Relaxed structures from a DFT study of S on C's site at the C core of the basal 30° Shockley partial in SiC (P63mc)

They can include metastable forms and reference structures, such as a clean host or a free molecule. Learned potentials proposed many of the starting structures, and made any amorphous part.

The defect in the dipole's cell (C447SSi448, charge -2, net moment 0.1 μB), relaxed in r2SCAN:
896
Lattice="19.1785 -20.1684 -0.681 18.2296 20.1684 0.7312 0 0 12.3107" pbc="T T T"
Si 20.824 -2.199 0.129
C 15.431 -0.334 0.062
Si 11.803 0.257 0.08
C 17.261 -17.956 0.194
Si 20.823 -17.33 0.199
C 20.902 -5.353 0.24
Si 19.11 -4.729 0.225
C 13.755 -2.867 0.248
C 19.061 -2.834 0.153
C 24.435 -2.801 0.183
Si 15.501 -2.222 0.176
Si 26.21 -2.137 0.196
C 15.549 -15.434 0.289
C 20.881 -15.438 0.253
Si 19.108 -14.81 0.264
C 19.14 -12.912 0.297
C 24.499 -12.922 0.32
Si 15.586 -12.291 0.329
Si 20.924 -12.289 0.297
C 15.594 -10.406 0.325
C 20.933 -10.396 0.305
Si 17.371 -9.773 0.303
Si 22.715 -9.762 0.326
C 17.366 -7.88 0.282
C 22.708 -7.86 0.318
Si 15.586 -7.263 0.296
Si 20.921 -7.244 0.283
C 15.571 -5.378 0.264
Si 13.789 -4.757 0.302
Si 24.476 -4.696 0.277
C 13.806 -12.905 0.368
C 10.258 -10.393 0.429
C 26.288 -10.402 0.387
Si 12.038 -9.777 0.376
C 12.035 -7.898 0.354
Si 10.253 -7.289 0.416
Si 26.286 -7.212 0.392
C 10.25 -5.426 0.422
C 26.282 -5.3 0.358
Si 10.241 -2.274 0.445
C 10.232 -0.489 0.401
Si 28.071 -9.77 0.452
C 28.067 -7.856 0.477
Si 8.482 -4.777 0.512
Si 29.895 -4.699 0.543
C 31.672 -5.352 0.597
C 8.479 -2.907 0.571
C 29.938 -2.803 0.603
C 3.211 -2.844 0.669
Si 4.991 -2.216 0.66
Si 31.751 -2.191 0.69
C 5.041 -0.323 0.758
C 31.875 -0.298 0.838
Si 8.663 0.244 0.764
Si 3.302 0.317 0.78
Si 35.411 0.324 0.84
Si 30.141 0.346 0.911
C 3.41 2.207 0.879
C 8.819 2.135 1.02
C 30.199 2.242 1.027
Si 7.036 2.793 0.955
Si 33.734 2.846 0.964
C 7.08 4.694 1.004
Si 5.296 5.34 0.971
Si 7.111 7.859 1.046
Si 28.481 2.972 1.143
Si 10.697 5.292 1.127
Si 32.017 5.372 1.073
C 10.691 7.212 1.127
C 12.504 4.69 1.25
C 28.489 4.827 1.165
Si 26.711 5.42 1.242
C 26.709 7.296 1.234
Si 12.473 7.852 1.207
Si 28.489 7.903 1.175
C 12.465 9.754 1.216
Si 24.927 10.4 1.231
C 24.927 12.279 1.228
Si 12.472 12.922 1.248
C 25.001 2.252 1.315
Si 12.531 2.787 1.336
C 23.184 4.753 1.322
Si 16.079 5.349 1.324
Si 21.407 5.373 1.341
C 16.055 7.247 1.282
C 21.385 7.265 1.31
Si 17.829 7.876 1.303
Si 23.155 7.898 1.286
C 17.819 9.766 1.293
C 23.15 9.776 1.268
Si 14.248 10.39 1.261
Si 19.597 10.4 1.294
C 14.252 12.29 1.282
C 19.602 12.293 1.302
Si 17.826 12.916 1.31
Si 23.158 12.912 1.273
C 17.849 14.804 1.342
C 23.171 14.793 1.305
Si 16.078 15.439 1.34
Si 21.407 15.434 1.341
Si 25.079 0.353 1.436
C 14.36 2.191 1.408
C 19.714 2.216 1.424
Si 17.924 2.836 1.422
Si 23.228 2.866 1.371
C 17.87 4.727 1.355
C 16.125 17.333 1.401
Si 17.915 17.967 1.42
C 23.35 -0.297 1.524
Si 19.814 0.32 1.531
C 17.988 19.86 1.5
C 12.789 -0.358 1.632
C 18.069 -0.321 1.568
Si 14.505 0.291 1.575
C 19.921 -17.957 1.723
Si 18.159 -17.327 1.741
C 16.401 -2.847 1.721
C 21.737 -2.823 1.691
Si 18.155 -2.21 1.678
Si 23.506 -2.181 1.687
C 18.211 -15.437 1.797
Si 16.444 -14.807 1.828
Si 21.787 -14.813 1.803
C 21.817 -12.912 1.835
Si 18.252 -12.291 1.84
C 18.261 -10.401 1.841
Si 20.04 -9.768 1.84
C 14.704 -7.891 1.844
C 20.033 -7.871 1.824
Si 18.25 -7.253 1.814
C 18.231 -5.366 1.776
C 23.585 -5.335 1.818
Si 16.445 -4.739 1.787
Si 21.786 -4.718 1.773
C 27.207 -2.722 1.816
Si 12.848 -2.242 1.788
C 16.471 -12.913 1.86
Si 12.926 -12.277 1.917
Si 23.606 -12.295 1.857
C 12.93 -10.4 1.907
C 23.61 -10.395 1.872
Si 14.707 -9.777 1.867
Si 25.394 -9.761 1.916
C 25.389 -7.848 1.92
Si 12.925 -7.278 1.88
Si 23.6 -7.231 1.861
C 12.919 -5.408 1.859
Si 11.142 -4.793 1.943
Si 27.192 -4.655 1.903
C 11.129 -2.943 1.944
Si 9.366 -9.774 1.977
C 9.362 -7.9 1.963
Si 7.59 -7.273 2.027
Si 28.966 -7.225 2.034
C 7.594 -5.403 2.053
C 28.975 -5.319 2.051
Si 5.835 -4.745 2.113
Si 7.636 -2.234 2.145
Si 29.051 -2.159 2.144
Si 32.579 -4.722 2.16
C 5.855 -2.859 2.175
C 32.627 -2.826 2.228
Si 2.343 -2.205 2.222
Si 34.426 -2.199 2.267
C 7.687 -0.35 2.26
C 2.406 -0.312 2.302
Si 0.656 0.322 2.32
Si 5.966 0.296 2.308
Si 27.636 0.551 2.347
C 34.511 -0.307 2.367
Si 32.756 0.332 2.403
Si 4.331 2.827 2.438
C 29.272 -0.294 2.455
C 6.1 2.187 2.457
C 32.839 2.219 2.497
C 4.385 4.721 2.493
Si 9.786 2.719 2.625
Si 31.09 2.861 2.568
C 9.793 4.648 2.632
C 31.123 4.75 2.617
Si 8.001 5.306 2.566
C 8.008 7.223 2.59
C 27.619 2.369 2.706
Si 29.371 5.416 2.697
C 29.377 7.294 2.706
Si 9.793 7.846 2.657
C 9.788 9.755 2.681
Si 11.569 10.392 2.746
Si 25.854 2.918 2.826
C 25.827 4.791 2.799
Si 13.394 5.326 2.796
Si 24.056 5.397 2.845
C 13.377 7.232 2.76
C 18.723 7.256 2.849
C 24.044 7.282 2.822
Si 15.154 7.865 2.809
Si 20.495 7.886 2.846
Si 25.819 7.903 2.779
C 15.144 9.759 2.806
C 20.487 9.771 2.831
C 25.816 9.776 2.761
Si 16.925 10.395 2.829
Si 22.263 10.405 2.812
C 11.569 12.3 2.772
C 16.931 12.291 2.843
C 22.267 12.292 2.814
Si 15.152 12.915 2.831
Si 20.495 12.917 2.842
C 11.63 2.153 2.864
C 22.362 2.23 2.928
Si 15.242 2.821 2.941
Si 20.583 2.848 2.949
C 15.195 4.714 2.863
C 20.531 4.737 2.891
Si 18.749 5.362 2.887
C 15.175 14.806 2.863
C 20.514 14.802 2.874
Si 18.747 15.438 2.89
C 18.788 17.33 2.948
C 26.057 -0.247 2.99
Si 22.454 0.336 3.043
C 17.048 2.207 2.97
C 15.423 -0.332 3.13
C 20.711 -0.312 3.086
Si 11.811 0.252 3.123
Si 17.16 0.31 3.088
C 19.06 -2.836 3.23
Si 20.821 -2.199 3.208
C 17.261 -17.956 3.27
Si 20.825 -17.331 3.275
C 20.882 -15.439 3.331
Si 19.109 -14.811 3.341
C 15.57 -5.379 3.341
C 20.901 -5.354 3.318
Si 19.11 -4.73 3.303
C 13.755 -2.869 3.324
C 24.452 -2.788 3.26
Si 15.497 -2.22 3.251
Si 26.238 -2.117 3.28
C 15.549 -15.434 3.366
C 13.807 -12.905 3.446
C 19.141 -12.912 3.374
C 24.5 -12.923 3.398
Si 15.587 -12.29 3.406
Si 20.925 -12.29 3.374
C 15.594 -10.406 3.402
C 20.933 -10.397 3.382
Si 17.371 -9.773 3.38
Si 22.715 -9.764 3.403
C 12.035 -7.897 3.431
C 17.366 -7.881 3.359
C 22.708 -7.862 3.395
Si 15.586 -7.262 3.373
Si 20.921 -7.245 3.361
C 26.284 -5.3 3.434
Si 13.787 -4.756 3.376
Si 24.482 -4.69 3.354
C 10.257 -10.393 3.506
C 26.288 -10.403 3.464
Si 12.038 -9.776 3.453
Si 28.071 -9.77 3.53
Si 10.254 -7.285 3.489
Si 26.286 -7.212 3.469
C 10.251 -5.423 3.493
Si 10.247 -2.305 3.506
C 10.233 -0.502 3.483
C 28.068 -7.856 3.554
Si 8.481 -4.779 3.587
Si 29.893 -4.701 3.626
C 8.479 -2.913 3.648
C 31.671 -5.352 3.675
C 3.211 -2.844 3.746
C 29.934 -2.805 3.693
Si 4.993 -2.215 3.734
Si 31.746 -2.186 3.775
C 5.049 -0.323 3.822
Si 8.644 0.241 3.837
C 31.855 -0.295 3.935
Si 3.309 0.316 3.851
Si 35.412 0.325 3.916
Si 30.1 0.354 4.006
C 3.413 2.206 3.955
Si 7.04 2.79 4.03
Si 33.734 2.846 4.04
Si 5.298 5.338 4.048
C 8.824 2.131 4.098
C 30.202 2.24 4.111
C 7.082 4.692 4.082
Si 32.018 5.372 4.15
Si 7.111 7.858 4.123
Si 28.475 2.928 4.23
C 28.485 4.802 4.247
Si 10.697 5.291 4.201
C 10.691 7.212 4.205
C 12.504 4.688 4.326
Si 26.713 5.414 4.32
C 26.71 7.293 4.312
Si 12.473 7.851 4.283
Si 28.489 7.904 4.253
C 12.465 9.754 4.293
C 23.15 9.777 4.345
Si 14.248 10.389 4.339
Si 24.927 10.401 4.307
C 24.928 12.281 4.304
Si 12.471 12.922 4.326
Si 23.159 12.913 4.35
C 25 2.261 4.39
Si 12.532 2.785 4.407
Si 23.228 2.867 4.446
C 17.87 4.727 4.432
C 23.183 4.754 4.399
Si 16.079 5.348 4.4
Si 21.407 5.374 4.419
C 16.055 7.247 4.359
C 21.385 7.266 4.387
Si 17.829 7.876 4.381
Si 23.155 7.898 4.363
C 17.819 9.766 4.37
Si 19.597 10.4 4.371
C 14.252 12.29 4.36
C 19.602 12.292 4.379
Si 17.826 12.916 4.387
C 17.849 14.804 4.419
C 23.172 14.793 4.381
Si 16.078 15.438 4.417
Si 21.408 15.435 4.418
Si 25.117 0.37 4.497
C 14.36 2.191 4.484
C 19.714 2.216 4.502
Si 17.924 2.836 4.497
C 16.126 17.332 4.478
Si 17.915 17.966 4.497
C 18.069 -0.322 4.643
C 23.368 -0.289 4.585
Si 14.5 0.291 4.642
Si 19.813 0.32 4.607
C 17.988 19.859 4.576
C 12.781 -0.357 4.705
C 19.92 -17.958 4.8
Si 18.159 -17.328 4.818
Si 21.788 -4.717 4.849
C 16.4 -2.848 4.797
C 21.74 -2.82 4.766
Si 18.154 -2.21 4.755
Si 23.51 -2.174 4.759
C 18.21 -15.438 4.874
Si 16.444 -14.807 4.906
Si 21.787 -14.813 4.88
C 16.471 -12.913 4.938
C 21.817 -12.912 4.912
Si 18.252 -12.291 4.917
Si 23.606 -12.295 4.934
C 18.261 -10.401 4.919
C 23.61 -10.395 4.949
Si 14.707 -9.777 4.945
Si 20.039 -9.768 4.917
C 14.705 -7.892 4.921
C 20.033 -7.872 4.901
Si 18.25 -7.254 4.892
Si 23.6 -7.231 4.937
C 12.921 -5.411 4.935
C 18.231 -5.366 4.853
C 23.586 -5.335 4.892
Si 16.445 -4.74 4.862
C 27.198 -2.732 4.897
Si 12.848 -2.242 4.858
Si 12.926 -12.277 4.994
C 12.93 -10.4 4.984
Si 25.394 -9.761 4.993
C 9.362 -7.901 5.038
C 25.39 -7.847 4.998
Si 12.926 -7.28 4.956
Si 11.144 -4.799 5.011
Si 27.19 -4.658 4.982
C 11.134 -2.951 5.016
Si 9.365 -9.775 5.053
Si 7.59 -7.273 5.103
Si 28.965 -7.227 5.112
C 7.593 -5.403 5.131
C 28.973 -5.323 5.129
Si 5.834 -4.747 5.189
Si 32.581 -4.724 5.237
Si 7.632 -2.237 5.215
Si 29.022 -2.147 5.223
C 5.853 -2.861 5.252
C 32.633 -2.829 5.304
Si 2.342 -2.205 5.298
Si 34.429 -2.199 5.344
C 7.666 -0.354 5.332
C 2.406 -0.312 5.375
C 34.519 -0.307 5.442
Si 0.655 0.322 5.396
Si 5.953 0.296 5.375
C 29.159 -0.263 5.516
Si 32.769 0.333 5.472
C 6.099 2.186 5.534
Si 4.33 2.828 5.514
C 32.843 2.22 5.575
Si 31.095 2.864 5.642
C 4.385 4.721 5.571
Si 8.002 5.305 5.642
Si 9.788 2.719 5.696
C 9.794 4.648 5.71
C 31.124 4.751 5.694
C 8.008 7.222 5.668
Si 9.793 7.846 5.734
C 27.59 2.373 5.779
Si 29.372 5.419 5.766
C 13.377 7.233 5.836
C 29.378 7.295 5.781
C 9.788 9.755 5.759
C 25.815 9.776 5.838
Si 11.569 10.391 5.823
C 11.569 12.299 5.85
C 11.634 2.159 5.944
Si 25.839 2.929 5.9
C 15.196 4.715 5.94
C 25.821 4.798 5.879
Si 13.396 5.329 5.869
Si 24.052 5.401 5.923
C 18.723 7.256 5.926
C 24.042 7.284 5.9
Si 15.155 7.866 5.886
Si 20.495 7.885 5.924
Si 25.819 7.903 5.856
C 15.145 9.759 5.884
C 20.487 9.771 5.908
Si 16.926 10.395 5.907
Si 22.263 10.404 5.889
C 16.931 12.29 5.921
C 22.267 12.292 5.892
Si 15.152 12.915 5.909
Si 20.495 12.917 5.919
C 15.177 14.805 5.941
C 25.95 -0.286 6.046
C 17.05 2.207 6.046
C 22.365 2.23 6.006
Si 15.247 2.822 6.012
Si 20.584 2.848 6.026
C 20.531 4.737 5.969
Si 18.749 5.361 5.964
C 20.514 14.802 5.951
Si 18.746 15.438 5.968
C 18.787 17.33 6.026
Si 22.465 0.336 6.112
Si 27.591 0.555 6.143
C 15.431 -0.336 6.195
C 20.718 -0.311 6.162
Si 11.797 0.257 6.186
Si 17.166 0.31 6.16
C 17.261 -17.956 6.349
C 19.061 -2.835 6.307
C 24.435 -2.801 6.339
Si 15.5 -2.223 6.325
Si 20.824 -2.199 6.284
Si 20.823 -17.331 6.352
C 15.549 -15.434 6.444
C 20.881 -15.438 6.408
Si 19.108 -14.81 6.419
C 17.366 -7.881 6.437
Si 15.586 -7.263 6.45
Si 20.921 -7.244 6.438
C 15.571 -5.379 6.418
C 20.902 -5.353 6.395
Si 13.79 -4.759 6.45
Si 19.11 -4.729 6.38
Si 24.476 -4.696 6.432
C 13.754 -2.869 6.4
Si 26.21 -2.137 6.351
C 13.806 -12.905 6.524
C 19.14 -12.912 6.452
C 24.5 -12.923 6.476
Si 15.586 -12.291 6.484
Si 20.925 -12.29 6.452
C 15.595 -10.406 6.479
C 20.933 -10.396 6.46
C 26.288 -10.403 6.542
Si 12.038 -9.777 6.53
Si 17.371 -9.773 6.458
Si 22.715 -9.763 6.48
C 12.035 -7.898 6.508
C 22.708 -7.86 6.473
Si 26.286 -7.212 6.548
C 26.282 -5.3 6.514
Si 10.241 -2.284 6.55
C 10.222 -0.497 6.474
C 10.257 -10.393 6.584
Si 28.071 -9.77 6.607
C 28.067 -7.856 6.632
Si 10.253 -7.291 6.563
C 10.249 -5.428 6.565
Si 8.48 -4.779 6.662
Si 29.895 -4.699 6.698
C 8.478 -2.908 6.725
C 31.672 -5.352 6.752
C 3.209 -2.845 6.824
C 29.938 -2.803 6.758
Si 4.989 -2.217 6.808
Si 31.751 -2.191 6.845
C 5.037 -0.324 6.893
Si 8.649 0.24 6.871
Si 3.299 0.317 6.926
C 31.875 -0.298 6.993
Si 35.411 0.324 6.995
C 3.41 2.207 7.031
Si 30.141 0.346 7.067
Si 7.036 2.791 7.104
Si 33.734 2.846 7.119
Si 5.297 5.339 7.125
C 8.825 2.128 7.171
C 30.199 2.242 7.182
C 7.082 4.692 7.159
Si 32.017 5.372 7.228
Si 7.111 7.858 7.2
Si 28.481 2.972 7.299
C 28.489 4.827 7.32
Si 10.698 5.292 7.276
C 10.691 7.211 7.283
Si 28.489 7.903 7.33
C 12.508 4.695 7.403
Si 26.711 5.42 7.398
C 16.054 7.247 7.437
C 26.709 7.296 7.39
Si 12.473 7.851 7.36
Si 23.155 7.897 7.441
C 12.465 9.754 7.371
C 17.819 9.765 7.448
C 23.149 9.776 7.423
Si 14.248 10.389 7.416
Si 19.597 10.4 7.449
Si 24.927 10.4 7.384
C 14.252 12.29 7.437
C 24.927 12.279 7.38
Si 12.472 12.922 7.403
Si 23.158 12.912 7.427
C 25.001 2.253 7.471
Si 12.545 2.802 7.47
Si 23.227 2.866 7.526
C 17.869 4.727 7.51
C 23.184 4.753 7.477
Si 16.079 5.349 7.477
Si 21.406 5.373 7.497
C 21.385 7.265 7.465
Si 17.829 7.876 7.458
C 19.602 12.292 7.457
Si 17.826 12.916 7.465
C 17.849 14.804 7.497
C 23.17 14.792 7.458
Si 16.078 15.439 7.495
Si 21.407 15.434 7.495
Si 25.078 0.353 7.592
C 14.368 2.192 7.56
C 19.714 2.216 7.579
Si 17.924 2.836 7.575
C 16.125 17.333 7.557
Si 17.915 17.966 7.575
C 18.067 -0.321 7.72
C 23.349 -0.297 7.68
Si 14.539 0.294 7.705
Si 19.814 0.32 7.684
C 17.988 19.859 7.655
C 21.736 -2.823 7.846
Si 18.155 -2.21 7.832
Si 23.506 -2.181 7.842
C 12.818 -0.358 7.76
C 19.92 -17.957 7.878
Si 18.159 -17.327 7.896
C 18.23 -5.365 7.931
Si 16.444 -4.739 7.94
Si 21.786 -4.718 7.928
C 16.4 -2.846 7.875
Si 12.864 -2.252 7.937
C 18.211 -15.437 7.952
Si 16.444 -14.807 7.983
Si 21.784 -14.811 7.957
C 16.471 -12.913 8.015
C 21.816 -12.911 7.99
Si 18.252 -12.291 7.995
Si 23.604 -12.293 8.011
C 18.261 -10.401 7.996
C 23.61 -10.394 8.026
Si 14.708 -9.778 8.022
Si 20.04 -9.768 7.995
C 14.706 -7.893 7.999
C 20.033 -7.871 7.979
Si 12.928 -7.284 8.033
Si 18.25 -7.253 7.969
Si 23.599 -7.231 8.016
C 12.926 -5.414 8.012
C 23.585 -5.334 7.973
C 27.207 -2.722 7.971
Si 12.926 -12.277 8.073
C 12.93 -10.4 8.062
Si 9.366 -9.774 8.132
Si 25.394 -9.761 8.071
C 9.363 -7.898 8.117
C 25.389 -7.848 8.076
Si 11.152 -4.822 8.072
Si 27.192 -4.655 8.059
C 11.138 -2.964 8.072
Si 7.587 -7.279 8.179
Si 28.966 -7.225 8.189
C 7.589 -5.409 8.204
C 28.975 -5.319 8.206
Si 5.829 -4.749 8.265
Si 32.579 -4.722 8.315
C 5.85 -2.861 8.33
Si 7.624 -2.243 8.287
Si 29.052 -2.159 8.299
C 32.627 -2.826 8.383
Si 2.342 -2.205 8.376
Si 34.426 -2.199 8.423
C 7.646 -0.344 8.4
Si 5.922 0.3 8.441
C 2.406 -0.312 8.454
C 34.512 -0.306 8.522
Si 0.656 0.322 8.474
Si 27.636 0.551 8.503
C 29.272 -0.294 8.611
Si 32.757 0.332 8.559
C 6.09 2.191 8.609
Si 4.321 2.832 8.59
C 4.382 4.724 8.648
C 32.839 2.219 8.653
Si 31.091 2.861 8.723
Si 8 5.309 8.718
C 8.009 7.223 8.745
Si 9.78 2.724 8.765
C 9.797 4.644 8.788
C 31.123 4.75 8.773
Si 9.794 7.847 8.812
C 9.788 9.755 8.836
C 27.619 2.369 8.862
Si 29.371 5.416 8.852
C 13.378 7.234 8.915
C 29.377 7.294 8.862
Si 25.819 7.904 8.934
C 25.816 9.777 8.916
Si 11.569 10.391 8.901
C 11.569 12.3 8.927
C 11.661 2.18 9.026
Si 25.853 2.918 8.981
C 15.196 4.715 9.019
C 20.53 4.737 9.047
C 25.827 4.791 8.955
Si 13.397 5.331 8.951
Si 18.748 5.361 9.042
Si 24.056 5.397 9.001
C 18.723 7.256 9.004
C 24.044 7.282 8.978
Si 15.155 7.866 8.965
Si 20.495 7.885 9.001
C 15.145 9.759 8.962
C 20.486 9.771 8.986
Si 16.926 10.395 8.984
Si 22.263 10.404 8.967
C 16.931 12.291 8.999
C 22.267 12.292 8.969
Si 15.152 12.915 8.986
Si 20.495 12.917 8.997
C 15.175 14.806 9.018
C 20.514 14.802 9.029
Si 18.746 15.438 9.046
C 26.056 -0.247 9.146
C 17.05 2.207 9.125
C 22.362 2.23 9.084
Si 15.248 2.824 9.095
Si 20.583 2.848 9.104
C 18.788 17.33 9.104
C 20.71 -0.311 9.242
Si 17.168 0.311 9.243
Si 22.453 0.336 9.198
C 15.428 -0.33 9.285
Si 12.094 0.362 9.275
C 17.262 -17.956 9.426
Si 20.821 -17.33 9.431
C 19.059 -2.835 9.386
C 24.451 -2.788 9.415
Si 15.503 -2.221 9.406
Si 20.821 -2.199 9.363
Si 26.238 -2.117 9.435
C 15.549 -15.434 9.521
C 20.88 -15.438 9.486
Si 19.108 -14.81 9.497
C 19.14 -12.912 9.53
Si 20.924 -12.289 9.53
C 20.932 -10.396 9.537
Si 17.371 -9.773 9.536
C 17.366 -7.88 9.515
Si 15.587 -7.264 9.528
Si 20.92 -7.245 9.516
C 15.571 -5.379 9.496
C 20.901 -5.354 9.474
Si 13.789 -4.762 9.532
Si 19.109 -4.729 9.458
Si 24.482 -4.69 9.51
C 13.756 -2.87 9.479
S 10.219 -0.477 9.534
C 13.807 -12.905 9.601
C 24.497 -12.918 9.553
Si 15.587 -12.291 9.561
C 15.595 -10.406 9.557
C 26.288 -10.402 9.619
Si 12.038 -9.777 9.608
Si 22.714 -9.763 9.559
C 12.036 -7.896 9.586
C 22.708 -7.861 9.551
Si 10.254 -7.288 9.645
Si 26.286 -7.212 9.624
C 10.252 -5.414 9.65
C 26.284 -5.3 9.59
C 10.257 -10.392 9.662
Si 28.071 -9.769 9.685
C 28.068 -7.856 9.709
Si 8.46 -4.809 9.742
Si 10.258 -2.568 9.656
C 31.671 -5.352 9.83
Si 29.893 -4.701 9.781
C 8.463 -2.93 9.801
C 29.934 -2.805 9.848
C 3.209 -2.844 9.902
Si 4.988 -2.215 9.89
Si 31.746 -2.186 9.93
C 5.041 -0.321 9.98
Si 3.299 0.318 10.008
Si 8.368 0.356 10.009
C 31.855 -0.295 10.09
Si 35.413 0.325 10.072
C 3.409 2.208 10.11
Si 30.101 0.354 10.162
C 8.796 2.161 10.248
Si 7.003 2.827 10.185
Si 33.734 2.846 10.195
C 7.074 4.709 10.236
Si 5.288 5.349 10.203
C 30.202 2.24 10.266
Si 32.018 5.372 10.305
Si 7.111 7.859 10.279
Si 28.475 2.928 10.386
C 28.485 4.803 10.402
Si 10.697 5.294 10.36
C 10.691 7.213 10.36
Si 12.473 7.852 10.439
Si 28.489 7.905 10.408
C 12.465 9.754 10.449
C 25 2.261 10.545
C 12.507 4.702 10.486
Si 26.713 5.414 10.476
C 16.054 7.247 10.515
C 21.385 7.265 10.542
C 26.71 7.294 10.467
Si 17.829 7.876 10.536
Si 23.155 7.897 10.518
C 17.819 9.766 10.526
C 23.15 9.776 10.5
Si 14.249 10.39 10.494
Si 19.597 10.4 10.527
Si 24.927 10.4 10.463
C 14.252 12.29 10.515
C 19.602 12.292 10.535
C 24.928 12.28 10.459
Si 12.472 12.922 10.481
Si 17.827 12.916 10.543
Si 23.158 12.912 10.505
C 23.171 14.793 10.537
C 14.365 2.193 10.643
Si 12.544 2.815 10.588
Si 23.228 2.867 10.601
C 17.869 4.727 10.588
C 23.183 4.754 10.554
Si 16.079 5.349 10.557
Si 21.406 5.374 10.574
C 17.849 14.804 10.575
Si 16.078 15.438 10.573
Si 21.406 15.434 10.573
C 16.126 17.332 10.633
C 23.368 -0.289 10.74
Si 25.116 0.37 10.652
C 19.714 2.216 10.658
Si 17.924 2.837 10.655
Si 17.915 17.966 10.652
C 17.99 19.86 10.732
C 18.067 -0.321 10.802
Si 14.537 0.294 10.823
Si 19.813 0.32 10.764
C 21.739 -2.82 10.921
Si 18.155 -2.21 10.912
Si 23.51 -2.174 10.915
C 12.811 -0.349 10.88
C 19.92 -17.957 10.956
Si 18.159 -17.328 10.974
C 18.21 -15.438 11.03
Si 21.784 -14.811 11.036
Si 18.25 -7.253 11.048
C 18.23 -5.365 11.009
C 23.586 -5.335 11.048
Si 16.444 -4.739 11.019
Si 21.788 -4.717 11.004
C 16.4 -2.846 10.954
Si 12.864 -2.248 11.018
Si 16.443 -14.807 11.061
C 16.471 -12.913 11.093
C 21.816 -12.91 11.068
Si 12.926 -12.277 11.149
Si 18.252 -12.291 11.073
Si 23.604 -12.292 11.09
C 12.93 -10.4 11.14
C 18.261 -10.401 11.074
C 23.61 -10.393 11.105
Si 14.708 -9.778 11.1
Si 20.039 -9.768 11.073
Si 25.394 -9.76 11.149
C 14.706 -7.893 11.077
C 20.033 -7.871 11.057
Si 12.928 -7.284 11.114
Si 23.6 -7.231 11.092
C 12.925 -5.414 11.094
Si 27.19 -4.658 11.137
C 27.198 -2.732 11.052
Si 9.366 -9.774 11.21
C 9.364 -7.897 11.196
C 25.39 -7.847 11.153
Si 11.152 -4.821 11.192
C 11.143 -2.962 11.196
Si 7.588 -7.279 11.262
Si 28.965 -7.226 11.267
C 7.59 -5.408 11.292
C 28.973 -5.323 11.285
Si 5.83 -4.749 11.346
Si 32.581 -4.724 11.392
C 5.852 -2.861 11.406
Si 7.627 -2.244 11.384
Si 29.022 -2.147 11.378
C 32.633 -2.829 11.459
Si 2.342 -2.205 11.455
Si 34.429 -2.199 11.499
C 7.641 -0.352 11.519
C 2.408 -0.311 11.535
C 34.52 -0.307 11.597
Si 0.655 0.322 11.553
Si 5.921 0.303 11.551
Si 32.769 0.333 11.627
C 29.159 -0.263 11.672
C 6.09 2.193 11.69
C 32.843 2.22 11.73
Si 4.32 2.833 11.672
C 4.382 4.725 11.726
Si 31.095 2.864 11.798
C 31.124 4.751 11.849
Si 7.999 5.311 11.802
C 8.008 7.225 11.824
C 27.59 2.373 11.935
Si 9.785 2.725 11.87
C 9.791 4.649 11.864
Si 29.372 5.419 11.921
C 29.378 7.295 11.936
Si 9.793 7.847 11.89
C 9.788 9.756 11.914
C 25.821 4.798 12.034
Si 13.397 5.333 12.035
C 13.378 7.235 11.994
Si 15.155 7.867 12.043
Si 25.819 7.904 12.012
C 15.145 9.76 12.039
C 25.816 9.777 11.994
Si 11.569 10.392 11.979
Si 22.263 10.404 12.045
C 11.569 12.299 12.005
C 22.267 12.292 12.048
C 11.63 2.159 12.098
Si 25.839 2.929 12.055
C 15.195 4.716 12.098
C 20.531 4.737 12.125
Si 18.749 5.361 12.12
Si 24.052 5.401 12.078
C 18.723 7.256 12.082
C 24.042 7.284 12.055
Si 20.495 7.885 12.079
C 20.487 9.771 12.064
Si 16.926 10.395 12.062
C 16.931 12.291 12.076
Si 15.152 12.915 12.064
Si 20.495 12.917 12.075
C 15.177 14.806 12.096
C 20.514 14.802 12.107
Si 18.746 15.438 12.124
C 25.95 -0.286 12.201
C 17.049 2.207 12.204
C 22.365 2.23 12.161
Si 15.246 2.824 12.18
Si 20.584 2.848 12.182
C 18.788 17.33 12.182
C 20.718 -0.311 12.318
Si 17.167 0.311 12.326
Si 22.465 0.336 12.268
Si 27.591 0.555 12.298
